Relaxed point defects in BiNa3O4 (P2/c)

Each is one defect in a periodic cell, named by the atoms that it adds and removes. Nearby atoms may have rearranged, and its site needn't be the most stable one. Unless it was free, the lattice is the bulk crystal's, which may come from another functional.

One O vacancy (Bi12Na36O47, charge +1, atomic moments summing to 0.8 μB), loosely relaxed in r2SCAN:
95
Lattice="-9.7687 0 -5.3042 7.751 6.6746 -5.3275 7.751 -6.6746 -5.3275" pbc="T T T"
Bi 5.221 0.869 -14.69
O 3.515 0.67 -13.259
O 3.353 -2.324 -13.151
O 6.04 -0.657 -13.248
Na 1.366 -2.648 -12.011
Bi 4.287 -0.922 -11.959
Bi 10.145 -0.915 -11.979
Na 1.375 4.026 -11.967
Na 7.232 0.754 -11.867
Na 1.351 0.855 -11.936
Na 4.112 2.535 -11.886
O 5.266 -2.318 -10.789
O -0.585 4.348 -10.79
O -0.747 -6.006 -10.694
O -0.604 -2.352 -10.75
O 5.05 0.702 -10.668
O 10.898 0.68 -10.657
O 2.594 -0.682 -10.608
O 8.447 -0.691 -10.616
O -0.784 0.663 -10.642
O 2.419 -4.355 -10.522
O 2.351 2.319 -10.452
O 8.213 2.312 -10.51
Na 0.537 -3.95 -9.398
Na -2.61 -2.441 -9.394
Na 6.268 -4.021 -9.322
Na 3.365 -2.554 -9.319
Na 9.183 -2.549 -9.327
Na 0.417 -0.859 -9.293
Na 6.266 -0.868 -9.299
Na 12.058 -0.879 -9.29
Bi -2.497 0.923 -9.312
Bi 3.339 0.915 -9.296
Bi 9.191 0.918 -9.314
Na 6.26 2.638 -9.301
Na 0.417 2.671 -9.288
Na -2.489 4.124 -9.301
Na 3.331 4.127 -9.293
Na 0.43 5.808 -9.317
O 4.303 -4.358 -8.153
O -1.539 2.317 -8.126
O 4.3 2.323 -8.133
O 10.144 2.322 -8.14
O 1.616 -5.983 -7.986
O -1.741 -0.701 -7.997
O 4.105 -0.689 -7.994
O 9.944 -0.688 -7.981
O -4.199 0.657 -7.972
O 1.638 0.663 -7.959
O 7.485 0.674 -7.986
O 4.094 6 -7.998
O -4.383 -2.36 -7.832
O 1.408 -2.343 -7.82
O 7.28 -2.328 -7.829
O 7.28 4.346 -7.844
O 1.423 4.36 -7.82
Na 5.301 -5.8 -6.679
Na 2.398 -4.14 -6.657
Na 8.243 -4.133 -6.685
Na 5.283 -2.627 -6.715
Bi -3.442 -0.932 -6.653
Bi 2.4 -0.923 -6.657
Bi 8.235 -0.924 -6.654
Na -6.34 0.861 -6.678
Na 5.309 0.873 -6.654
Na 8.222 2.54 -6.655
Na 2.394 2.551 -6.651
Na -0.538 0.867 -6.65
Na -3.446 2.544 -6.648
Na -0.525 3.99 -6.63
Na 5.329 4.03 -6.633
Na -0.391 -2.447 -6.4
O -2.477 -2.377 -5.517
O 3.348 -2.336 -5.487
O 3.354 4.354 -5.484
O -5.152 -0.697 -5.32
O 0.686 -0.686 -5.314
O 6.507 -0.656 -5.344
O -2.688 0.649 -5.326
O 3.146 0.672 -5.338
O 6.517 6.012 -5.337
O 6.303 -4.276 -5.194
O 0.472 2.322 -5.173
O 6.318 2.334 -5.173
Na 4.33 -4.015 -4.01
Na 1.46 -2.563 -3.981
Na -1.52 -0.869 -3.956
Na 4.339 -0.868 -3.998
Bi -4.406 0.908 -3.998
Bi 1.441 0.921 -4.005
Na 4.352 2.658 -4.014
O 2.4 2.326 -2.833
O 2.209 -0.691 -2.697
O -0.264 0.667 -2.663
Bi 0.511 -0.925 -1.364

One Bi vacancy (Bi11Na36O48, charge -5), loosely relaxed in r2SCAN:
95
Lattice="-9.7687 0 -5.3042 7.751 6.6746 -5.3275 7.751 -6.6746 -5.3275" pbc="T T T"
O 3.333 -2.395 -13.161
O 3.345 0.604 -13.053
O 6.145 -0.945 -13.044
Na 4.467 2.432 -12.157
Bi 4.34 -0.899 -12.058
Na 7.147 0.912 -12.079
Na 1.387 -2.673 -11.986
Bi 10.142 -0.921 -11.98
Na 1.384 4.012 -11.951
Na 1.397 0.82 -11.916
O -0.579 -2.347 -10.82
O -0.563 4.286 -10.771
O 5.139 -2.34 -10.709
O 10.917 0.655 -10.652
O 8.447 -0.685 -10.619
O -0.785 0.653 -10.64
O 5.085 0.732 -10.578
O 2.33 -4.364 -10.507
O 2.58 -0.694 -10.538
O 8.273 2.306 -10.478
O 2.349 2.36 -10.45
Na 0.195 -4.276 -9.432
Na 6.262 -0.841 -9.369
Na 12.397 -0.799 -9.426
Na 6.263 2.643 -9.388
Na -2.495 -2.752 -9.31
Na 3.293 -2.545 -9.326
Na 9.211 -2.546 -9.307
Na 0.418 -0.931 -9.298
Bi -2.494 0.924 -9.309
Bi 3.35 0.92 -9.346
Bi 9.224 0.909 -9.301
Na 0.409 2.733 -9.29
Na 3.324 4.132 -9.326
Na -2.49 4.216 -9.302
Na 6.274 -4.033 -9.233
Na 0.14 5.878 -9.195
O 4.267 -4.375 -8.141
O -1.541 2.33 -8.12
O 4.292 2.346 -8.135
O 10.201 2.309 -8.125
O 1.616 -6.02 -7.968
O -1.719 -0.662 -7.989
O 9.92 -0.695 -7.972
O 4.125 -0.635 -7.959
O -4.199 0.65 -7.975
O 1.628 0.723 -7.973
O 7.481 0.692 -7.969
O 4.084 5.982 -8.006
O -1.332 -4.021 -7.893
O 7.273 -2.291 -7.923
O 7.396 4.339 -7.918
O -4.401 -2.354 -7.798
O 1.474 -2.293 -7.822
O 1.422 4.339 -7.817
Na 5.228 -2.541 -6.731
Bi 8.199 -0.954 -6.658
Bi 2.386 -0.872 -6.656
Na -6.377 0.818 -6.687
Na 5.309 0.899 -6.665
Na 2.391 2.553 -6.65
Na 8.25 2.568 -6.665
Na 5.358 4.052 -6.721
Na 2.396 -4.122 -6.649
Na -0.45 -2.567 -6.582
Bi -3.412 -0.962 -6.647
Na -0.538 0.898 -6.637
Na -3.466 2.561 -6.638
Na -0.581 4.047 -6.585
Na 5.38 -5.77 -6.549
Na 8.068 -4.24 -6.473
O 6.389 5.723 -5.582
O 3.298 -2.287 -5.482
O -8.328 0.608 -5.543
O 3.357 4.341 -5.481
O 6.097 -4.016 -5.428
O -2.477 -2.304 -5.388
O -5.133 -0.698 -5.335
O 6.501 -0.662 -5.328
O 0.651 -0.635 -5.347
O -2.693 0.686 -5.338
O 3.148 0.72 -5.332
O 0.486 2.348 -5.169
O 6.322 2.332 -5.19
Na 1.481 -2.542 -3.978
Na 4.36 -0.933 -4.005
Bi -4.438 0.908 -4.002
Bi 1.428 0.923 -3.955
Na 4.379 2.731 -4.011
Na 4.587 -4.282 -3.873
Na -1.47 -0.844 -3.934
O 2.437 2.358 -2.856
O 2.202 -0.693 -2.764
O -0.302 0.735 -2.721
Bi 0.44 -0.892 -1.239

One Bi vacancy (Bi11Na36O48, charge -4, atomic moments summing to 0.8 μB), loosely relaxed in r2SCAN:
95
Lattice="-9.7687 0 -5.3042 7.751 6.6746 -5.3275 7.751 -6.6746 -5.3275" pbc="T T T"
O 3.333 -2.389 -13.159
O 6.145 -0.928 -13.052
O 3.354 0.618 -13.062
Bi 4.345 -0.898 -12.061
Na 7.144 0.888 -12.061
Na 4.417 2.445 -12.107
Na 1.39 -2.67 -11.994
Bi 10.142 -0.918 -11.981
Na 1.398 0.819 -11.921
Na 1.379 4.009 -11.94
O -0.576 -2.343 -10.821
O -0.565 4.29 -10.773
O 5.139 -2.337 -10.712
O 10.912 0.662 -10.657
O 8.453 -0.68 -10.62
O -0.79 0.649 -10.644
O 5.088 0.731 -10.578
O 2.343 -4.378 -10.495
O 2.585 -0.69 -10.541
O 8.261 2.309 -10.49
O 2.352 2.355 -10.446
Na 0.206 -4.289 -9.466
Na 6.254 -0.851 -9.359
Na 12.389 -0.804 -9.421
Na 6.262 2.637 -9.365
Na 6.268 -4.033 -9.27
Na -2.482 -2.649 -9.297
Na 3.295 -2.543 -9.327
Na 9.205 -2.55 -9.308
Na 0.429 -0.921 -9.309
Bi -2.495 0.924 -9.307
Bi 3.356 0.919 -9.337
Bi 9.211 0.911 -9.301
Na 0.408 2.735 -9.291
Na 3.327 4.124 -9.322
Na -2.491 4.223 -9.304
Na 0.142 5.874 -9.204
O 4.266 -4.371 -8.149
O -1.541 2.322 -8.122
O 4.292 2.342 -8.13
O 10.193 2.305 -8.134
O 1.622 -6.01 -7.975
O -1.723 -0.671 -7.977
O 9.919 -0.697 -7.982
O 4.123 -0.65 -7.954
O -4.197 0.648 -7.964
O 1.632 0.709 -7.97
O 7.478 0.689 -7.973
O 4.081 5.993 -8.016
O -1.381 -4.05 -7.935
O 7.256 -2.311 -7.89
O 7.393 4.339 -7.917
O -4.404 -2.342 -7.787
O 1.458 -2.301 -7.82
O 1.425 4.35 -7.818
Na 2.391 -4.117 -6.653
Na 5.241 -2.575 -6.715
Bi 2.392 -0.881 -6.657
Bi 8.205 -0.944 -6.67
Na -6.38 0.815 -6.686
Na 5.304 0.89 -6.66
Na 2.392 2.552 -6.653
Na 8.247 2.57 -6.664
Na 5.362 4.058 -6.715
Na 5.381 -5.784 -6.574
Na -0.462 -2.577 -6.591
Bi -3.423 -0.942 -6.633
Na -0.527 0.895 -6.643
Na -3.463 2.567 -6.639
Na -0.586 4.056 -6.593
Na 8.12 -4.23 -6.523
O 6.387 5.751 -5.58
O 3.319 -2.3 -5.486
O -8.338 0.621 -5.539
O 3.356 4.352 -5.487
O 6.168 -4.04 -5.361
O -2.471 -2.311 -5.415
O 0.661 -0.646 -5.352
O -5.135 -0.697 -5.321
O 6.506 -0.677 -5.324
O -2.694 0.689 -5.328
O 3.146 0.708 -5.335
O 0.49 2.347 -5.176
O 6.319 2.324 -5.187
Na 1.481 -2.541 -3.979
Na 4.341 -0.923 -3.992
Bi -4.429 0.904 -4.001
Bi 1.426 0.927 -3.961
Na 4.376 2.739 -4.012
Na -1.46 -0.852 -3.945
Na 4.581 -4.289 -3.828
O 2.436 2.357 -2.857
O 2.195 -0.689 -2.764
O -0.306 0.734 -2.726
Bi 0.437 -0.893 -1.24

One interstitial O atom (Bi12Na36O49, charge -2), loosely relaxed in r2SCAN:
97
Lattice="-9.7687 0 -5.3042 7.751 6.6746 -5.3275 7.751 -6.6746 -5.3275" pbc="T T T"
Bi 5.095 0.968 -14.537
O 5.959 -0.687 -13.237
O 3.434 0.656 -13.176
O 3.332 -2.368 -13.119
Bi 10.165 -0.917 -11.983
Na 7.225 0.858 -12.003
Na 1.386 4.046 -11.961
Na 1.38 -2.794 -11.911
Bi 4.282 -0.969 -11.912
Na 1.383 0.867 -11.95
Na 4.283 2.547 -11.926
O -0.566 -2.309 -10.753
O -0.56 4.285 -10.777
O 5.289 -2.356 -10.742
O -1.043 -6.075 -10.646
O 2.58 -0.694 -10.573
O 8.437 -0.69 -10.643
O -0.757 0.686 -10.646
O 5.054 0.67 -10.608
O 10.917 0.668 -10.624
O 0.263 -5.465 -10.522
O 2.552 -4.275 -10.506
O 2.384 2.343 -10.473
O 8.239 2.316 -10.527
Na 0.441 5.878 -9.361
Na 6.3 -4.064 -9.291
Na -2.489 -2.539 -9.302
Na 3.411 -2.544 -9.265
Na 9.189 -2.548 -9.32
Na 6.285 -0.882 -9.302
Na 12.08 -0.896 -9.282
Na 0.448 -0.836 -9.298
Bi -2.465 0.939 -9.317
Bi 3.345 0.932 -9.288
Bi 9.188 0.919 -9.321
Na 6.256 2.603 -9.343
Na 0.429 2.705 -9.308
Na 3.355 4.141 -9.305
Na -2.482 4.159 -9.295
Na 0.473 -3.832 -9.16
O 4.335 -4.356 -8.102
O -1.584 -4.308 -8.064
O -1.516 2.343 -8.119
O 4.3 2.342 -8.11
O 10.13 2.339 -8.132
O -1.704 -0.676 -7.987
O 4.12 -0.672 -7.967
O 9.946 -0.68 -7.994
O -4.16 0.672 -7.985
O 1.638 0.687 -7.958
O 7.472 0.662 -7.984
O 4.13 5.99 -7.991
O 1.68 -5.985 -7.931
O 7.214 4.196 -7.949
O 7.296 -2.357 -7.825
O -4.4 -2.33 -7.821
O 1.458 -2.322 -7.813
O 1.434 4.37 -7.849
Na -6.145 0.863 -6.829
Na 5.345 -5.81 -6.65
Bi 8.243 -0.933 -6.651
Na 5.321 0.873 -6.653
Na 8.238 2.505 -6.662
Na 2.382 2.558 -6.652
Na 5.289 3.998 -6.68
Na 8.317 -4.163 -6.606
Na 2.44 -4.141 -6.637
Na -0.507 -2.656 -6.605
Na 5.331 -2.682 -6.645
Bi -3.405 -0.937 -6.639
Bi 2.409 -0.913 -6.636
Na -0.512 0.873 -6.649
Na -3.376 2.537 -6.635
Na -0.518 4.051 -6.642
O -2.471 -2.36 -5.456
O 3.364 -2.337 -5.465
O 3.352 4.334 -5.47
O -5.107 -0.691 -5.324
O 0.685 -0.687 -5.339
O 6.528 -0.667 -5.323
O -2.646 0.661 -5.323
O 3.165 0.683 -5.332
O 6.469 5.979 -5.317
O 6.231 -4.278 -5.164
O 0.491 2.348 -5.202
O 6.329 2.348 -5.186
Na 4.302 -3.969 -3.993
Na 1.428 -2.561 -4.027
Na -1.488 -0.889 -4.002
Na 4.382 -0.871 -4.014
Bi -4.386 0.933 -3.992
Bi 1.432 0.933 -3.993
Na 4.372 2.694 -4.026
O 2.431 2.352 -2.86
O 2.193 -0.689 -2.718
O -0.292 0.684 -2.727
Bi 0.406 -1.065 -1.41

One interstitial O atom (Bi12Na36O49, charge -1, atomic moments summing to 0.8 μB), loosely relaxed in r2SCAN:
97
Lattice="-9.7687 0 -5.3042 7.751 6.6746 -5.3275 7.751 -6.6746 -5.3275" pbc="T T T"
Bi 5.101 0.946 -14.541
O 5.954 -0.679 -13.255
O 3.44 0.66 -13.195
O 3.33 -2.356 -13.114
Bi 10.16 -0.914 -11.984
Na 7.225 0.855 -11.999
Na 1.388 4.043 -11.963
Na 1.379 -2.798 -11.908
Bi 4.281 -0.956 -11.919
Na 1.381 0.865 -11.949
Na 4.282 2.549 -11.928
O -0.569 -2.3 -10.76
O 5.287 -2.345 -10.758
O -0.57 4.314 -10.789
O -1.047 -6.056 -10.662
O 2.583 -0.694 -10.578
O 8.439 -0.686 -10.641
O -0.766 0.685 -10.644
O 5.048 0.669 -10.618
O 10.911 0.665 -10.627
O 0.263 -5.459 -10.531
O 2.554 -4.287 -10.495
O 2.385 2.334 -10.468
O 8.237 2.31 -10.516
Na 0.459 5.893 -9.366
Na 6.297 -4.056 -9.293
Na -2.486 -2.54 -9.301
Na 3.412 -2.546 -9.266
Na 9.189 -2.549 -9.32
Na 6.282 -0.879 -9.303
Na 12.068 -0.896 -9.281
Na 0.448 -0.835 -9.297
Bi -2.468 0.931 -9.307
Bi 3.345 0.926 -9.293
Bi 9.188 0.914 -9.321
Na 6.258 2.614 -9.34
Na 0.429 2.711 -9.309
Na 3.356 4.137 -9.306
Na -2.485 4.153 -9.293
Na 0.489 -3.83 -9.162
O 4.338 -4.364 -8.108
O -1.584 -4.327 -8.081
O -1.514 2.336 -8.127
O 4.302 2.334 -8.119
O 10.125 2.33 -8.136
O -1.704 -0.678 -7.987
O 4.116 -0.671 -7.97
O 9.941 -0.679 -7.995
O -4.16 0.673 -7.981
O 1.646 0.684 -7.956
O 7.474 0.662 -7.982
O 4.127 5.986 -7.99
O 1.683 -5.983 -7.931
O 7.219 4.222 -7.926
O -4.398 -2.324 -7.816
O 1.46 -2.316 -7.803
O 7.294 -2.35 -7.818
O 1.432 4.375 -7.845
Na -6.14 0.863 -6.831
Bi 8.241 -0.927 -6.653
Na -0.51 0.871 -6.65
Na 5.321 0.871 -6.653
Na 8.237 2.507 -6.66
Na 2.381 2.558 -6.653
Na 5.288 3.992 -6.676
Na 5.334 -5.814 -6.647
Na 8.316 -4.151 -6.609
Na 2.439 -4.14 -6.634
Na -0.505 -2.661 -6.606
Na 5.331 -2.685 -6.643
Bi -3.405 -0.934 -6.645
Bi 2.412 -0.909 -6.634
Na -3.378 2.538 -6.637
Na -0.516 4.046 -6.641
O -2.469 -2.353 -5.467
O 3.365 -2.332 -5.468
O 3.349 4.34 -5.478
O -5.1 -0.689 -5.32
O 0.689 -0.687 -5.329
O 6.532 -0.665 -5.319
O -2.649 0.659 -5.326
O 3.162 0.68 -5.328
O 6.477 5.976 -5.324
O 0.488 2.335 -5.186
O 6.333 2.336 -5.177
O 6.236 -4.3 -5.149
Na 4.3 -3.972 -3.99
Na 1.432 -2.564 -4.025
Na -1.489 -0.886 -4.006
Na 4.388 -0.869 -4.016
Bi -4.383 0.922 -3.985
Bi 1.435 0.922 -3.991
Na 4.371 2.695 -4.028
O 2.427 2.34 -2.865
O 2.181 -0.697 -2.699
O -0.29 0.668 -2.707
Bi 0.406 -1.038 -1.407

One interstitial Bi atom (Bi13Na36O48, charge +5), loosely relaxed in r2SCAN:
97
Lattice="-9.7687 0 -5.3042 7.751 6.6746 -5.3275 7.751 -6.6746 -5.3275" pbc="T T T"
Bi 5.265 0.878 -14.645
O 5.967 -0.775 -13.271
O 3.546 0.61 -13.25
O 2.913 -2.322 -12.462
Na 1.361 1.001 -11.979
Na 4.287 2.575 -11.976
Na 1.338 4.033 -12.02
Bi 10.112 -0.958 -11.875
Bi 4.374 -0.784 -11.879
Na 7.2 0.859 -11.924
O -0.138 -2.308 -10.929
O -0.568 4.338 -10.786
O 5.161 -2.274 -10.71
O 10.878 0.697 -10.672
O -0.781 -6.038 -10.628
Bi 1.886 -2.428 -10.558
O 8.382 -0.612 -10.601
O 2.554 -0.451 -10.57
O -0.774 0.696 -10.619
O 5.052 0.77 -10.586
O 8.219 2.4 -10.583
O 2.304 -4.435 -10.487
O 2.392 2.395 -10.46
Na 8.777 -2.598 -9.514
Na 12.191 -0.71 -9.428
Bi 9.169 1.032 -9.37
Na -2.385 4.091 -9.366
Na 6.274 -4.389 -9.271
Na 6.344 -0.751 -9.312
Bi -2.534 0.921 -9.262
Na 0.412 2.706 -9.286
Na 6.291 2.742 -9.27
Na 3.322 4.176 -9.271
Na 0.457 5.724 -9.307
Na 0.376 -4.569 -9.155
Na -2.5 -2.587 -9.204
Bi 3.394 1.13 -9.205
Na 0.193 -0.605 -9.048
Na 4.162 -2.501 -8.709
O 1.711 -2.335 -8.419
Na 10.756 -2.472 -8.172
O 10.137 2.413 -8.195
O 4.335 -4.521 -8.11
O -1.564 -4.421 -8.095
O -1.567 2.316 -8.096
O 1.65 -6.051 -7.974
O -1.772 -0.687 -7.973
O 4.176 -0.46 -7.986
O 9.924 -0.502 -8
O -4.244 0.66 -7.951
O 1.646 0.734 -7.952
O 7.46 0.78 -7.996
O 4.323 2.492 -8.027
O 4.097 5.885 -7.875
O -4.437 -2.336 -7.837
O 7.247 4.327 -7.809
O 7.363 -2.281 -7.722
O 1.407 4.331 -7.726
Na 2.421 -4.17 -6.714
Na 8.308 -4.166 -6.661
Bi -3.491 -0.942 -6.651
Bi 2.467 -0.806 -6.723
Bi 8.258 -0.736 -6.712
Na -6.41 0.814 -6.703
Na 5.407 0.954 -6.675
Na 8.234 2.578 -6.655
Na -0.624 3.957 -6.697
Na 5.329 -5.853 -6.601
Na -0.564 -2.671 -6.609
Na -0.619 0.829 -6.611
Na -3.432 2.492 -6.609
Na 2.349 2.573 -6.56
Na 5.276 4.065 -6.588
Na 5.569 -2.62 -6.322
O 3.371 -2.339 -5.738
O -2.536 -2.32 -5.469
O 0.707 -0.794 -5.504
O 6.619 -0.722 -5.308
O -5.202 -0.645 -5.277
O 3.137 0.647 -5.321
O -2.739 0.654 -5.29
O 6.517 5.962 -5.261
O 0.392 2.203 -5.19
O 3.26 4.351 -5.249
O 6.34 -4.364 -5.138
O 6.306 2.33 -5.123
Na 1.403 -2.533 -4.053
Na 4.277 2.284 -4.143
Na 4.36 -4.043 -3.974
Na 4.283 -0.92 -3.979
Bi 1.378 0.822 -4.022
Na -1.545 -0.948 -3.935
Bi -4.359 0.737 -3.879
O 2.319 2.211 -2.878
O 2.153 -0.744 -2.732
O -0.304 0.616 -2.662
Bi 0.476 -0.962 -1.338

One interstitial Bi atom (Bi13Na36O48, charge +3), loosely relaxed in r2SCAN:
97
Lattice="-9.7687 0 -5.3042 7.751 6.6746 -5.3275 7.751 -6.6746 -5.3275" pbc="T T T"
Bi 5.242 0.997 -14.709
O 6.125 -0.667 -13.444
O 3.612 0.697 -13.344
O 3.395 -2.285 -13.17
Na 1.446 0.897 -12.056
Na 1.381 3.969 -12.1
Bi 4.339 -0.873 -12
Bi 10.251 -0.833 -11.953
Na 4.301 2.581 -12.028
Na 1.478 -2.592 -11.898
Na 7.198 0.935 -11.95
O -0.555 -2.281 -10.869
O 5.365 -2.263 -10.854
O -0.562 4.428 -10.833
O -0.772 -5.97 -10.747
O 2.631 -0.655 -10.693
O 8.53 -0.6 -10.698
O -0.775 0.721 -10.686
O 5.066 0.728 -10.711
O 10.967 0.751 -10.681
O 2.382 2.374 -10.551
O 2.392 -4.32 -10.522
O 8.251 2.378 -10.531
Na 7.403 -2.326 -10.054
Na 0.393 2.387 -9.46
Na -2.478 -2.505 -9.378
Na 0.41 -0.837 -9.354
Na 12.178 -0.814 -9.354
Bi -2.517 0.912 -9.386
Bi 3.316 0.967 -9.365
Na 6.279 2.684 -9.366
Na -2.606 4.136 -9.411
Na 3.416 4.139 -9.367
Bi 0.456 5.827 -9.396
Na 6.225 -4.399 -9.301
Na 0.44 -3.866 -9.35
Na 3.369 -2.502 -9.332
Bi 9.225 1.005 -9.344
Na 9.639 -2.498 -9.209
Na 6.026 -0.598 -9.103
O -1.5 -4.336 -8.201
O 4.304 -4.304 -8.156
O -1.555 2.327 -8.235
O 4.308 2.349 -8.202
O 10.18 2.402 -8.178
O 1.657 -5.962 -7.988
O -1.755 -0.653 -8.043
O 4.066 -0.62 -8.041
O 9.981 -0.591 -8.045
O -4.217 0.703 -8.009
O 1.609 0.729 -8.038
O 7.516 0.742 -8.026
O 4.105 6.045 -8.045
O -4.419 -2.302 -7.883
O 1.419 -2.28 -7.883
O 7.29 -2.239 -7.901
O 7.266 4.355 -7.887
O 1.423 4.454 -7.867
Na -0.687 3.939 -7.084
Na -6.3 0.917 -6.76
Na 5.295 -5.751 -6.67
Na 2.391 -4.056 -6.69
Na 8.257 -4.056 -6.735
Na -0.527 -2.63 -6.694
Na 5.33 -2.611 -6.699
Bi -3.449 -0.9 -6.73
Bi 2.373 -0.878 -6.715
Bi 8.263 -0.853 -6.707
Na -0.518 0.877 -6.731
Na 5.245 0.905 -6.657
Na -3.433 2.568 -6.696
Na 2.388 2.585 -6.72
Na 8.222 2.573 -6.706
Na 5.316 3.957 -6.735
O -2.511 -2.295 -5.536
O 3.346 -2.269 -5.543
O 3.415 4.371 -5.538
O 6.524 -0.66 -5.402
O 0.672 -0.618 -5.356
O -2.717 0.689 -5.37
O 3.143 0.724 -5.397
O 6.544 6.052 -5.385
O 6.331 -4.287 -5.256
O -5.241 -0.645 -5.285
O 6.306 2.338 -5.239
O 0.478 2.389 -5.208
Na 4.352 -3.933 -4.096
Na 1.458 -2.499 -4.061
Na -1.464 -0.885 -4.094
Na 4.354 -0.846 -4.065
Bi 1.461 0.954 -4.068
Bi -4.37 0.985 -4.026
Na 4.402 2.594 -4.023
O 2.429 2.315 -2.863
O 2.158 -0.652 -2.71
O -0.297 0.731 -2.75
Bi 0.416 -0.851 -1.47

One interstitial Bi atom (Bi13Na36O48, charge +4, atomic moments summing to 0.9 μB), loosely relaxed in r2SCAN:
97
Lattice="-9.7687 0 -5.3042 7.751 6.6746 -5.3275 7.751 -6.6746 -5.3275" pbc="T T T"
Bi 5.265 1.008 -14.692
O 6.217 -0.664 -13.489
O 3.644 0.674 -13.339
O 3.41 -2.279 -13.18
Na 1.4 3.965 -12.099
Bi 4.325 -0.882 -11.974
Na 1.441 0.891 -12.049
Na 4.297 2.578 -12.018
Na 1.469 -2.584 -11.916
Bi 10.236 -0.818 -11.947
Na 7.18 0.945 -11.935
O -0.553 -2.279 -10.871
O 5.361 -2.274 -10.858
O -0.508 4.453 -10.781
O -0.669 -5.996 -10.68
O 2.625 -0.664 -10.687
O 8.525 -0.603 -10.711
O -0.775 0.717 -10.689
O 5.066 0.715 -10.711
O 10.954 0.76 -10.703
O 2.383 2.367 -10.554
O 2.388 -4.305 -10.539
O 8.255 2.375 -10.528
Na 7.393 -2.321 -10.055
Na 0.438 -3.837 -9.353
Na -2.47 -2.503 -9.386
Na 0.411 -0.837 -9.352
Na 12.177 -0.812 -9.363
Bi -2.514 0.916 -9.39
Bi 3.312 0.969 -9.361
Na 0.401 2.374 -9.447
Na 6.285 2.674 -9.358
Na -2.597 4.132 -9.402
Na 3.41 4.137 -9.387
Bi 0.44 5.848 -9.388
Na 6.219 -4.402 -9.292
Na 3.361 -2.506 -9.323
Bi 9.225 1.011 -9.333
Na 9.628 -2.5 -9.219
Na 6.024 -0.598 -9.089
O -1.499 -4.319 -8.186
O 4.275 -4.322 -8.151
O -1.556 2.319 -8.234
O 4.306 2.355 -8.204
O 10.193 2.403 -8.174
O 1.548 -5.999 -8.055
O 9.987 -0.594 -8.057
O 4.05 6.058 -8.054
O -1.75 -0.66 -8.046
O 4.06 -0.619 -8.041
O -4.217 0.689 -8.004
O 1.609 0.729 -8.034
O 7.517 0.743 -8.026
O -4.415 -2.303 -7.885
O 1.419 -2.277 -7.876
O 7.287 -2.241 -7.902
O 7.291 4.349 -7.853
O 1.374 4.482 -7.924
Na -0.693 3.915 -7.074
Na -6.297 0.925 -6.77
Na 5.297 -5.755 -6.669
Na 2.378 -4.051 -6.691
Na 8.271 -4.046 -6.743
Na -0.527 -2.621 -6.693
Na 5.33 -2.6 -6.702
Bi -3.432 -0.908 -6.748
Bi 2.371 -0.875 -6.705
Bi 8.265 -0.857 -6.715
Na -0.514 0.872 -6.736
Na 5.243 0.904 -6.655
Na -3.435 2.562 -6.706
Na 2.391 2.573 -6.726
Na 8.231 2.556 -6.701
Na 5.317 3.936 -6.734
O 3.394 4.364 -5.569
O -2.522 -2.289 -5.527
O 3.346 -2.271 -5.546
O 6.528 -0.656 -5.399
O -2.748 0.667 -5.371
O 3.143 0.728 -5.396
O 6.596 6.067 -5.378
O 6.36 -4.298 -5.262
O 0.667 -0.617 -5.343
O -5.339 -0.64 -5.237
O 6.31 2.344 -5.24
O 0.468 2.396 -5.218
Na 4.356 -3.92 -4.112
Na 1.471 -2.502 -4.059
Na -1.462 -0.887 -4.082
Na 4.357 -0.846 -4.076
Bi 1.46 0.967 -4.082
Bi -4.395 0.998 -4.045
Na 4.403 2.588 -4.023
O 2.426 2.316 -2.869
O 2.161 -0.651 -2.702
O -0.282 0.74 -2.728
Bi 0.436 -0.834 -1.468
